Relaxed structures: amorphous SiO2/HfO2 with an oxide layer of 75% Ge and 25% Ga

Each slab has the added oxide between SiO2 below and HfO2 above. Learned potentials melted, quenched and relaxed it. DFT then relaxed only its middle, for up to 12 steps.

A slab (Ga2Ge6Hf24O111Si24), relaxed in r2SCAN:
167
Lattice="10.5 0 0 0 10.5 0 0 0 29" pbc="T T F"
O 2.996 5.014 5.077
O 5.246 6.572 5.417
O 5.366 3.873 5.478
Si 4.455 5.193 5.78
O 0.257 4.085 6.041
O 7.318 8.254 6.012
Si 1.819 4.564 6.144
O 7.016 1.911 6.216
O 10.146 8.079 6.366
Si 5.887 7.631 6.502
O 3.101 0.407 6.598
Si 5.922 2.995 6.738
O 2.465 3.141 6.665
O 1.563 6.036 6.808
Si 8.675 8.676 6.85
O 4.772 8.794 6.755
O 8.685 10.321 6.899
Si 0.922 7.451 7.247
O 2.119 8.527 7.184
Si 8.118 1.306 7.25
Si 3.167 1.871 7.346
Si 3.418 9.474 7.331
O 9.255 2.443 7.361
O 4.248 5.209 7.437
O 4.739 2.2 7.494
Si 10.026 3.853 7.494
O 6.521 4.073 7.829
O 9.201 5.213 7.895
O 6.17 6.789 7.875
Si 5.619 5.339 8.348
O 8.483 7.932 8.275
O 0.644 3.569 8.648
O 7.323 1.287 8.665
O 0.328 7.123 8.74
O 2.486 1.594 8.801
Si 9.276 6.598 8.794
O 3.622 9.763 8.933
Si 1.239 2.35 9.539
O 0.276 1.085 9.839
O 5.336 5.262 9.933
O 9.677 9.232 10.04
O 7.127 9.455 10.025
Si 7.124 0.597 10.106
O 8.584 6.769 10.257
O 5.694 1.164 10.549
Si 8.346 8.424 10.484
Si 3.291 9.521 10.498
O 1.692 9.373 10.585
Si 0.31 10.17 10.652
O 1.52 3.171 10.882
O 4.086 8.235 11.085
O 8.224 1.123 11.192
O 3.663 0.129 11.635
Ge 5.006 5.131 11.664
Si 4.729 1.333 11.819
O 3.817 2.637 11.756
O 3.253 5.003 11.975
Si 2.528 3.539 12.073
O 8.229 8.431 12.09
O 10.399 10.477 12.182
O 6.141 4.012 12.371
Si 9.095 0.86 12.53
O 5.436 6.591 12.508
Si 4.668 8.001 12.59
O 5.842 9.046 13.1
O 5.579 1.486 13.182
O 9.693 2.174 13.226
O 1.672 3.251 13.411
Si 7.46 9.003 13.361
O 8.077 0.058 13.579
O 3.468 7.992 13.673
Ge 6.01 3.085 13.878
Si 0.413 2.629 14.237
O 0.552 8.584 14.24
O 7.871 8.088 14.617
O 7.537 2.953 14.74
O 4.614 3.607 14.775
Ge 2.17 8.297 14.786
O 0.909 1.264 14.996
O 7.271 5.6 15.058
O 10.247 3.558 15.34
O 2.846 10.032 15.363
O 5.844 1.082 15.73
Ga 6.554 7.121 15.728
Hf 7.76 1.102 15.787
O 2.383 4.829 15.782
Hf 9.729 8.3 15.781
O 9.776 6.214 16.033
Ga 4.594 10.363 15.964
Si 1.6 0.378 16.144
Hf 8.516 4.519 16.055
Ge 4.058 4.659 16.058
O 5.642 8.826 16.118
O 1.931 7.359 16.185
O 8.629 9.915 16.159
O 4.98 6.148 16.264
O 0.685 9.668 16.687
Hf 1.041 5.658 17.063
O 2.098 1.242 17.403
O 8.224 1.933 17.456
O 7.217 4.633 17.652
O 7.036 7.412 17.657
O 4.389 4.182 17.777
O 4.489 10.359 17.821
O 9.77 4.222 17.868
O 9.792 8.019 17.889
Ge 5.775 8.991 17.958
O 1.74 4.036 18.143
Hf 0.418 2.503 18.402
Hf 5.641 5.806 18.351
O 4.674 7.673 18.415
O 10.075 0.609 18.495
Ge 0.142 9.455 18.554
O 1.723 6.584 18.69
O 7.032 9.702 18.97
O 1.784 9.404 19.222
Hf 3.204 0.609 19.408
Hf 8.096 1.008 19.379
Hf 8.247 4.207 19.426
Hf 3.17 3.859 19.495
Hf 8.389 7.489 19.457
Hf 3.026 7.708 19.573
O 7.065 2.569 19.733
O 1.806 2.188 19.787
O 6.972 5.928 19.838
O 4.309 2.267 19.891
O 9.587 2.576 19.945
O 4.137 5.738 19.921
O 9.509 5.944 19.939
O 9.544 9.191 20.015
O 4.163 9.455 20.095
O 3.1 0.643 21.622
O 8.351 0.643 21.611
O 3.101 4.122 21.62
O 8.351 4.121 21.612
O 3.113 7.632 21.617
O 8.364 7.632 21.607
O 0.381 0.634 21.817
O 5.629 0.634 21.816
O 0.381 4.127 21.818
O 5.63 4.127 21.816
O 0.391 7.63 21.808
O 5.64 7.631 21.805
Hf 4.512 2.381 22.108
Hf 9.764 2.38 22.101
Hf 4.525 5.88 22.099
Hf 9.777 5.878 22.094
Hf 4.524 9.381 22.1
Hf 9.777 9.381 22.092
Hf 1.854 0.631 23.208
Hf 7.107 0.632 23.2
Hf 1.856 4.127 23.207
Hf 7.108 4.127 23.2
Hf 1.862 7.629 23.201
Hf 7.114 7.63 23.192
O 0.707 2.38 23.631
O 3.15 2.382 23.589
O 5.959 2.381 23.629
O 8.401 2.381 23.58
O 0.717 5.883 23.625
O 3.159 5.879 23.571
O 5.969 5.885 23.621
O 8.409 5.879 23.563
O 0.717 9.377 23.624
O 3.158 9.383 23.573
O 5.97 9.378 23.622
O 8.409 9.383 23.561

A slab (Ga2Ge6Hf24O111Si24), relaxed in r2SCAN:
167
Lattice="10.5 0 0 0 10.5 0 0 0 29" pbc="T T F"
O 10.183 8.895 5.146
O 0.717 1.18 5.369
O 9.416 6.224 5.417
O 10.373 3.712 5.495
O 7.665 4.291 5.766
Si 0.645 10.102 5.841
O 4.187 0.811 5.864
O 5.076 3.48 5.909
Si 9.2 7.764 5.912
O 2.51 2.918 6.046
O 7.568 8.087 5.966
O 2.205 9.547 5.997
Si 9.216 4.729 6.071
Si 0.905 2.618 6.172
O 4.89 8.663 6.319
Si 3.995 2.358 6.438
Si 6.223 4.49 6.514
O 5.842 6.102 6.476
Si 3.746 9.859 6.537
Si 6.169 7.696 6.775
O 10.27 10.38 7.174
O 9.73 7.758 7.447
O 9.373 4.705 7.701
O 0.59 2.769 7.792
O 6.368 3.982 8.042
O 4.166 2.169 8.058
Si 9.988 9.17 8.188
O 3.679 10.112 8.158
O 6.127 0.39 8.339
O 6.428 7.874 8.398
Si 10.389 3.931 8.713
Si 4.596 0.791 8.82
O 0.977 9.071 8.808
O 8.571 9.499 8.865
O 1.108 4.934 8.974
O 8.442 1.559 9.13
O 2.715 7.067 9.097
Si 7.535 0.22 9.166
Si 6.269 4.238 9.618
O 6.766 5.726 9.942
Si 1.801 5.972 9.93
Si 6.508 7.31 9.931
Si 1.872 8.26 9.881
O 4.726 3.995 10.011
O 9.708 3.609 10.101
O 4.064 0.847 10.364
Si 8.592 2.506 10.451
O 7.136 3.217 10.559
O 0.884 7.149 10.624
O 5.108 7.609 10.679
O 7.144 10.448 10.717
O 7.712 7.923 10.845
O 2.879 8.919 11.001
O 2.615 5.203 11.054
O 1.309 0.834 11.225
Si 3.748 4.12 11.271
Si 2.913 1.159 11.539
Si 8.066 9.354 11.521
O 9.654 9.738 11.499
O 9.237 1.757 11.729
O 3.004 2.776 11.668
Si 4.12 8.188 11.811
Si 10.398 0.611 12.04
O 4.708 4.767 12.457
O 3.498 7.069 12.786
O 5.028 9.084 12.81
O 3.224 0.528 12.978
O 7.581 9.441 13.051
O 7.548 4.072 13.222
O 5.327 2.3 13.52
Ge 5.831 3.898 13.505
O 0.133 0.572 13.624
Si 6.209 9.271 13.874
O 2.396 4.914 14.133
Ge 3.749 6.004 14.125
O 10.368 3.725 14.315
Ga 4.218 1.119 14.352
Ge 8.646 3.518 14.514
O 5.79 0.043 14.833
O 5.241 5.064 14.819
O 8.34 1.844 14.891
O 6.451 8.004 14.91
Ge 1.081 4.619 15.254
O 3.678 7.176 15.433
Hf 10.096 0.347 15.499
O 8.392 9.775 15.548
O 0.351 6.152 15.741
O 8.097 4.627 15.762
O 3.511 1.377 15.986
O 0.651 9.252 16.002
Ge 7.531 8.423 16.233
Hf 6.992 1.048 16.343
O 6.076 2.813 16.283
O 1.754 3.7 16.545
Hf 6.386 4.684 16.605
O 8.47 7.081 16.812
O 0.755 1.129 17.043
Si 9.954 6.382 17.066
Ge 4.041 7.07 17.115
O 8.788 1.184 17.234
O 5.788 6.671 17.416
O 6.688 9.503 17.38
Hf 2.512 2.103 17.468
Ga 1.462 9.693 17.527
O 9.76 4.938 17.768
O 3.326 5.665 17.832
O 3.236 8.452 17.804
O 0.168 7.251 18.238
O 6.497 1.327 18.467
O 2.616 0.215 18.632
O 6.663 4.458 18.605
Hf 9.847 1.274 18.848
O 10.47 9.871 18.8
O 3.75 3.014 18.861
O 0.729 2.735 19.12
Hf 6.723 9.821 19.41
Hf 3.248 4.739 19.519
Hf 6.68 6.578 19.495
O 8.031 8.175 19.534
Hf 10.114 4.361 19.571
O 5.358 8.191 19.614
Hf 6.708 2.776 19.703
O 8.639 2.877 19.664
Hf 3.481 9.219 19.708
Hf 10.239 8.211 19.866
O 8.386 0.293 20.141
O 1.375 5.293 20.133
O 4.955 0.118 20.187
O 4.973 5.511 20.181
O 8.493 5.633 20.174
O 1.639 8.63 20.277
O 3.207 1.745 21.749
O 6.706 1.742 21.749
O 3.206 6.994 21.747
O 6.71 6.991 21.745
O 10.217 6.996 21.748
O 10.213 1.747 21.751
O 3.204 4.467 21.946
O 6.706 4.464 21.942
O 10.207 4.467 21.942
O 3.208 9.717 21.949
O 6.707 9.714 21.943
O 10.209 9.717 21.948
Hf 1.458 0.332 22.235
Hf 4.957 0.331 22.234
Hf 8.457 0.329 22.234
Hf 1.456 5.584 22.231
Hf 4.955 5.579 22.228
Hf 8.456 5.579 22.23
Hf 3.203 2.994 23.334
Hf 6.704 2.993 23.334
Hf 10.207 2.996 23.334
Hf 3.208 8.243 23.334
Hf 6.707 8.241 23.332
Hf 10.21 8.245 23.336
O 1.457 1.702 23.707
O 4.955 1.697 23.707
O 8.453 1.698 23.706
O 4.958 6.946 23.701
O 8.458 6.948 23.701
O 1.457 6.95 23.708
O 1.453 4.144 23.761
O 4.955 4.139 23.755
O 8.455 4.14 23.757
O 1.459 9.393 23.764
O 4.959 9.387 23.759
O 8.455 9.389 23.76

A slab (Ga2Ge6Hf24O111Si24), relaxed in r2SCAN:
167
Lattice="10.5 0 0 0 10.5 0 0 0 29" pbc="T T F"
O 1.71 0.561 5.146
O 2.025 3.406 5.273
O 2.77 6.049 5.535
O 9.518 6.581 5.525
O 8.828 3.955 5.584
O 4.935 7.755 5.649
O 10.242 9.147 5.619
O 2.35 8.626 5.653
Si 1.447 2 5.866
O 10.325 1.927 5.989
Si 1.227 9.735 5.989
O 7.623 1.511 6.094
Si 3.375 7.465 6.104
Si 2.111 4.739 6.249
O 7.717 8.217 6.2
Si 9.323 7.994 6.308
Si 8.882 2.516 6.361
Si 9.522 5.212 6.368
Si 6.15 8.318 6.62
O 0.576 4.932 6.748
O 5.924 9.937 6.712
Si 6.875 0.625 7.26
O 2.175 1.933 7.324
O 3.033 4.495 7.545
O 1.116 10.161 7.578
O 8.635 5.38 7.735
O 3.365 7.484 7.729
O 9.944 7.774 7.814
O 8.842 2.826 7.959
O 5.944 7.46 8
O 8.086 10.448 8.105
O 5.98 1.523 8.252
Si 1.67 0.915 8.476
Si 8.258 4.146 8.711
Si 4.543 7.228 8.819
O 6.67 3.954 8.934
O 0.164 1.133 9.142
Si 3.444 4.48 9.094
Si 9.218 0.33 9.294
Si 5.753 2.682 9.32
O 4.229 3.113 9.32
O 4.387 5.754 9.431
Si 10.111 7.904 9.458
O 2.759 0.698 9.595
O 9.431 9.32 9.893
O 1.142 8.03 10.046
O 4.511 8.369 9.976
O 8.937 4.195 10.154
O 2.241 4.423 10.158
O 8.508 1.36 10.307
O 9.579 6.624 10.353
O 6.039 2.17 10.808
Si 2.53 0.697 11.212
Si 9.563 5.226 11.22
Si 7.398 1.578 11.436
Si 4.272 8.874 11.503
O 2.047 2.186 11.636
Si 1.867 3.82 11.621
Si 1.42 8.527 11.585
O 1.356 10.159 11.629
O 3.929 10.481 11.685
O 0.404 4.505 11.815
O 7.123 0.103 11.944
O 2.93 8.088 12.007
O 5.608 8.532 12.358
O 7.851 2.652 12.542
O 8.591 5.34 12.537
O 0.319 7.922 12.61
O 2.849 4.285 12.826
Si 6.897 9.375 12.92
O 8.247 8.489 13.012
Ge 7.556 4.163 13.333
O 6.029 5.063 13.426
Si 9.709 8.373 13.715
O 10.191 9.845 14.26
O 6.516 10.08 14.335
Ge 2.897 4.595 14.538
O 3.68 6.19 14.62
Ge 5.41 6.039 14.742
O 7.649 3.491 14.957
O 9.678 7.382 14.983
O 6.237 7.538 14.98
O 1.339 4.321 15.266
O 3.888 9.196 15.339
Ge 5.611 9.114 15.455
O 2.42 1.433 15.611
O 3.938 3.755 15.689
Ge 10.265 10.361 15.906
O 10.163 1.585 15.955
O 5.884 5.34 16.339
Ga 2.973 10.401 16.277
Hf 1.23 2.728 16.438
Ge 7.393 4.306 16.465
O 8.863 5.138 16.648
O 1.246 9.727 16.788
Hf 9.302 7.008 16.894
O 9.098 9.463 16.902
O 6.05 9.636 17.022
Hf 4.529 4.045 17.58
O 6.594 3.486 17.782
O 2.971 2.782 17.971
O 7.706 7.168 18.039
O 3.418 0.041 18.204
O 0.392 3.596 18.152
O 0.289 6.464 18.167
O 3.282 5.5 18.408
O 6.969 1.033 18.51
O 10.427 0.965 18.545
Hf 8.6 10.322 18.742
Hf 5.409 10.068 18.815
Ga 1.562 4.779 18.915
Hf 1.426 10.013 18.882
O 4.905 8.18 19.217
O 10.099 9.062 19.428
O 4.978 3.331 19.61
O 2.046 8.322 19.694
O 7.185 9.225 19.709
Hf 6.938 7.248 19.843
Hf 3.339 2.166 19.929
Hf 6.906 2.485 19.87
Hf 10.305 2.464 19.926
O 8.605 3.474 19.88
Hf 3.555 6.935 19.921
Hf 0.053 7.248 19.991
O 1.736 3.373 20.27
O 1.82 0.756 20.405
O 5.089 0.869 20.404
O 1.656 5.969 20.439
O 8.744 6.425 20.444
O 8.727 0.984 20.455
O 5.331 6.045 20.455
O 3.471 2.074 22.084
O 6.971 2.081 22.089
O 10.465 2.077 22.078
O 3.479 7.322 22.079
O 6.986 7.329 22.083
O 10.47 7.323 22.074
O 3.476 4.795 22.28
O 6.975 4.801 22.286
O 10.475 4.795 22.276
O 3.478 10.046 22.271
O 10.473 10.05 22.268
O 6.976 10.05 22.279
Hf 1.724 0.662 22.557
Hf 5.226 0.665 22.57
Hf 8.724 0.669 22.563
Hf 1.725 5.908 22.561
Hf 5.226 5.913 22.568
Hf 8.728 5.916 22.565
Hf 3.472 3.324 23.672
Hf 6.973 3.331 23.676
Hf 10.471 3.325 23.668
Hf 3.477 8.576 23.662
Hf 6.981 8.578 23.668
Hf 10.476 8.577 23.658
O 1.716 2.028 24.033
O 5.219 2.031 24.046
O 8.724 2.035 24.041
O 1.725 7.28 24.027
O 5.231 7.281 24.038
O 8.736 7.285 24.04
O 1.723 4.471 24.095
O 5.22 4.474 24.1
O 8.725 4.479 24.097
O 1.727 9.722 24.082
O 5.226 9.722 24.092
O 8.729 9.728 24.09

A slab (Ga2Ge6Hf24O111Si24), relaxed in r2SCAN:
167
Lattice="10.5 0 0 0 10.5 0 0 0 29" pbc="T T F"
O 8.546 9.016 5.127
O 9.991 1.163 5.324
O 8.214 6.169 5.357
O 1.482 3.083 5.753
O 9.409 3.753 5.77
Si 7.879 7.685 5.891
Si 9.007 10.452 5.879
O 6.736 4.058 5.953
O 2.165 5.665 6.036
O 6.249 7.796 6.046
O 7.59 0.715 6.096
Si 10.462 2.546 6.113
Si 8.198 4.75 6.2
O 3.49 7.952 6.34
O 4.088 3.887 6.373
Si 2.477 4.132 6.521
O 5.176 10.099 6.562
Si 4.969 8.501 6.784
Si 2.273 7.023 6.934
Si 5.566 3.624 7.001
O 0.841 7.789 6.983
Si 6.334 0.602 7.114
O 9.816 9.944 7.204
O 5.664 2.043 7.314
O 8.616 7.689 7.328
O 10.492 2.224 7.696
Si 10.016 8.405 7.705
O 8.33 4.993 7.817
O 2.137 4.033 8.105
O 5.89 4.426 8.4
O 4.992 8.235 8.373
O 6.987 0.029 8.479
O 2.608 6.528 8.459
Si 7.31 4.896 9.081
Si 0.068 1.742 9.22
Si 3.599 7.715 9.222
O 10.246 8.252 9.243
O 1.134 0.555 9.494
O 2.598 8.958 9.538
Si 1.583 4.314 9.629
O 9.087 1.254 9.666
Si 7.784 0.312 9.871
O 0.635 3.036 10.006
O 8.064 3.829 10.105
O 0.718 5.646 10.093
O 6.952 6.115 10.084
Si 1.713 9.933 10.503
O 2.823 4.457 10.635
O 8.327 9.436 10.588
O 4.084 7.165 10.651
Si 9.674 8.548 10.709
O 6.675 0.955 10.869
O 5.344 4.36 11.152
O 0.457 9.307 11.349
O 9.448 7.118 11.416
O 3.695 2.249 11.529
Si 6.404 5.522 11.521
Si 3.892 3.846 11.648
Si 0.069 5.927 11.57
O 5.583 9.103 11.607
Si 8.533 3.836 11.682
O 2.669 10.442 11.687
O 9.962 4.493 11.979
Si 4.783 7.77 11.978
Ge 6.137 0.093 12.293
O 8.472 2.424 12.428
O 7.524 4.846 12.437
O 5.887 6.7 12.458
Si 3.337 1.089 12.596
O 0.94 6.38 12.872
O 4.757 0.606 13.202
O 3.772 4.264 13.197
O 3.788 7.775 13.246
O 7.362 0.341 13.502
Si 7.784 1.911 13.809
O 2.509 1.51 13.912
O 6.57 2.841 14.331
Ga 5.024 3.85 14.453
Ge 4.305 6.977 14.729
Hf 0.733 6.298 14.808
O 8.911 1.755 14.956
O 0.668 4.389 15.193
O 5.146 5.541 15.18
O 5.379 8.331 15.335
O 9.281 6.51 15.364
O 2.655 6.95 15.454
Ge 2.968 1.207 15.627
O 4.291 2.559 15.66
O 2.896 9.95 15.689
O 1.295 1.617 16.261
O 0.517 7.998 16.271
O 8.744 9.364 16.299
Ge 0.704 3.263 16.487
Hf 9.063 0.796 16.628
Ge 9.219 7.72 16.604
Hf 2.311 8.523 16.897
Ga 5.559 2.1 17.017
Ge 5.749 8.327 17.023
O 7.222 0.975 17.307
O 4.145 0.942 17.42
O 9.689 2.88 17.397
O 7.189 7.361 17.361
O 1.818 3.934 17.615
O 4.199 7.678 17.59
O 6.523 3.405 17.891
O 9.432 7.065 18.347
O 5.822 9.509 18.367
O 2.018 10.042 18.362
O 1.96 7.145 18.524
O 9.445 0.162 18.638
O 4.11 3.494 18.955
Hf 7.39 0.17 19.245
Hf 4.013 0.143 19.255
Hf 7.476 6.877 19.319
Hf 9.433 3.412 19.416
O 5.675 6.023 19.429
Hf 2.167 3.511 19.458
Hf 3.859 6.92 19.482
Hf 0.664 0.09 19.722
O 5.69 1.328 19.692
O 0.466 2.192 19.741
Hf 5.838 3.478 19.678
O 0.33 4.824 19.714
Hf 0.445 6.882 19.707
O 8.095 5.05 20.009
O 2.793 1.521 20.091
O 8.091 1.982 20.079
O 7.771 8.742 20.06
O 3.519 8.782 20.108
O 2.825 5.347 20.166
O 0.484 8.741 20.32
O 4.317 3.489 21.699
O 9.567 3.49 21.706
O 4.319 6.987 21.698
O 9.57 6.986 21.705
O 4.318 10.485 21.698
O 9.57 10.487 21.706
O 1.789 3.492 21.894
O 7.042 3.493 21.898
O 1.791 6.991 21.896
O 7.043 6.993 21.899
O 1.79 10.492 21.897
O 7.042 10.494 21.897
Hf 2.905 1.743 22.182
Hf 8.157 1.743 22.189
Hf 2.906 5.242 22.182
Hf 8.157 5.242 22.191
Hf 2.907 8.742 22.183
Hf 8.158 8.743 22.19
Hf 0.322 3.491 23.288
Hf 5.57 3.491 23.283
Hf 0.322 6.991 23.288
Hf 5.57 6.992 23.284
Hf 0.322 10.491 23.289
Hf 5.569 10.491 23.283
O 1.468 1.743 23.71
O 4.275 1.74 23.653
O 6.716 1.742 23.711
O 9.526 1.743 23.662
O 1.47 5.241 23.709
O 4.277 5.243 23.654
O 6.717 5.241 23.711
O 9.527 5.243 23.665
O 1.469 8.743 23.709
O 4.277 8.739 23.655
O 6.716 8.744 23.71
O 9.528 8.739 23.663

A slab (Ga2Ge6Hf24O111Si24), relaxed in r2SCAN:
167
Lattice="10.5 0 0 0 10.5 0 0 0 29" pbc="T T F"
O 1.194 2.421 5.162
O 9.444 0.815 5.521
O 1.853 4.984 5.544
O 3.773 2.955 5.587
O 1.628 7.661 5.639
O 5.391 8.342 5.795
O 7.312 9.922 5.82
O 5.031 0.62 5.935
Si 2.246 3.444 5.879
O 3.962 6.274 5.865
O 1.341 10.381 5.94
Si 0.433 1.247 5.983
O 9.752 8.802 6.11
Si 2.404 6.354 6.234
O 6.418 5.698 6.366
Si 0.856 8.887 6.378
Si 5.823 9.786 6.409
Si 8.786 10.09 6.373
Si 4.861 2.137 6.494
O 6.269 3.005 6.506
Si 5.295 6.881 6.509
Si 6.443 4.4 7.358
O 0.125 1.775 7.487
O 2.088 3.343 7.478
O 2.34 6.485 7.863
O 4.353 1.982 8.045
O 1.108 8.76 7.975
O 5.719 9.681 8.038
O 8.699 10.322 7.988
O 5.27 7.155 8.111
O 5.158 4.375 8.354
O 7.704 4.504 8.389
Si 0.986 2.712 8.467
Si 1.553 7.498 8.877
Si 5.941 8.342 8.966
O 0.121 3.906 9.114
Si 4.572 3.115 9.194
O 0.207 6.67 9.217
O 7.527 8.276 9.275
Si 8.387 9.664 9.407
O 1.6 1.713 9.619
Si 7.871 4.345 10.024
O 5.605 2.292 10.143
Si 0.109 5.308 10.085
O 2.541 7.725 10.057
O 7.442 0.221 10.187
O 3.398 3.683 10.17
O 9.747 9.377 10.212
O 8.116 2.765 10.383
O 5.114 8.441 10.367
O 3.152 10.133 10.488
O 9.099 5.2 10.627
Si 6.965 1.674 10.703
O 6.577 4.866 10.845
Si 2.176 0.864 10.883
Si 3.593 8.637 10.869
O 1.156 5.663 11.322
O 0.918 0.251 11.71
Si 10.328 9.558 11.713
O 3.157 1.744 11.815
Si 3.304 3.365 11.807
O 6.73 1.385 12.286
O 3.212 8.005 12.331
O 0.421 8.175 12.269
O 4.611 4.074 12.406
Si 5.996 4.909 12.372
Ge 1.703 7.006 12.403
O 2.067 3.782 12.739
O 5.671 6.478 12.679
O 9.091 9.927 12.669
Ge 7.606 0.137 13.128
O 6.972 4.149 13.426
O 6.421 9.398 13.387
Ge 6.303 7.662 13.809
O 1.84 6.312 14.007
O 7.9 7.038 14.024
O 8.308 1.395 14.243
Hf 1.123 4.072 14.44
O 9.931 5.002 14.556
O 0.343 2.262 14.841
O 5.041 2.769 15.002
Hf 7 2.988 15.017
O 5.34 7.617 15.23
Si 9.605 1.393 15.342
Hf 8.779 6.222 15.516
O 10.005 10.327 15.487
O 3.863 10.473 15.494
O 0.138 7.583 15.586
Ge 1.703 6.63 15.902
Ge 4.736 1.372 16.02
O 1.954 4.905 16.032
O 7.511 4.634 16.072
O 6.457 1.005 16.207
Ga 4.433 8.866 16.157
O 8.43 8.331 16.347
Si 9.941 8.928 16.294
O 8.756 2.088 16.542
O 2.821 7.867 16.538
O 3.945 1.96 17.494
O 8.749 6.254 17.682
O 5.507 9.188 17.675
O 0.259 9.269 17.68
O 1.129 6.646 17.83
O 6.429 2.941 17.985
O 6.109 6.298 18.014
Hf 7.527 1.194 18.052
O 0.826 2.522 18.075
Hf 7.377 4.702 18.16
Hf 7.401 7.975 18.249
O 2.815 9.758 18.266
O 8.136 9.848 18.335
Hf 2.181 1.203 18.421
Ge 2.031 8.129 18.384
O 3.78 4.421 19.154
O 9.077 1.395 19.341
O 8.986 4.351 19.264
Hf 10.222 6.138 19.34
O 3.545 7.687 19.296
Hf 4.857 2.767 19.367
Hf 4.647 9.709 19.438
Ga 10.245 2.946 19.509
Hf 4.738 6.078 19.495
Hf 9.852 9.825 19.511
O 6.124 0.86 19.641
O 8.904 7.863 19.621
O 3.609 1.18 19.84
O 0.963 0.618 19.915
O 6.22 4.527 19.93
O 0.941 8.1 19.866
O 6.093 8.108 19.917
O 0.856 4.58 19.96
O 5.003 2.737 21.533
O 10.254 2.738 21.531
O 5.002 6.239 21.532
O 10.252 6.24 21.53
O 5.002 9.737 21.53
O 10.253 9.74 21.53
O 2.281 2.731 21.728
O 7.531 2.732 21.728
O 2.281 6.229 21.727
O 7.531 6.23 21.729
O 2.281 9.731 21.727
O 7.531 9.731 21.727
Hf 1.167 0.981 22.016
Hf 6.418 0.98 22.015
Hf 1.168 4.481 22.015
Hf 6.418 4.482 22.017
Hf 1.169 7.981 22.014
Hf 6.418 7.981 22.016
Hf 3.754 2.73 23.117
Hf 9.005 2.731 23.117
Hf 3.753 6.23 23.116
Hf 9.005 6.231 23.115
Hf 3.754 9.729 23.115
Hf 9.004 9.731 23.116
O 2.609 0.98 23.541
O 5.05 0.982 23.488
O 7.859 0.981 23.54
O 10.3 0.986 23.489
O 2.608 4.479 23.542
O 5.049 4.485 23.488
O 7.859 4.481 23.544
O 10.3 4.486 23.486
O 2.608 7.979 23.54
O 5.049 7.985 23.489
O 7.859 7.981 23.541
O 10.3 7.986 23.486
